Relaxed crystal structures

Sc2Cu4Si4H (P4mm), no spin, relaxed in r2SCAN:
{"group": "P4mm", "cell": {"a": 3.802, "c": 10.171}, "sites": [["Sc", "1a", 0, 0, 0], ["Sc", "1b", 0.5, 0.5, 0.5006], ["Cu", "2c", 0.5, 0, 0.2511], ["Cu", "2c", 0.5, 0, 0.7526], ["Si", "1a", 0, 0, 0.3966], ["Si", "1a", 0, 0, 0.6189], ["Si", "1b", 0.5, 0.5, 0.8864], ["Si", "1b", 0.5, 0.5, 0.1093], ["H", "1a", 0, 0, 0.2046]]}

Zr3Cu4Si6 (I4/mmm), relaxed in r2SCAN:
{"group": "I4/mmm", "cell": {"a": 3.713, "c": 28.19}, "sites": [["Zr", "2a", 0, 0, 0], ["Zr", "4e", 0, 0, 0.3256], ["Cu", "8g", 0, 0.5, 0.0899], ["Si", "4e", 0, 0, 0.4591], ["Si", "4e", 0, 0, 0.1446], ["Si", "4d", 0, 0.5, 0.25]]}
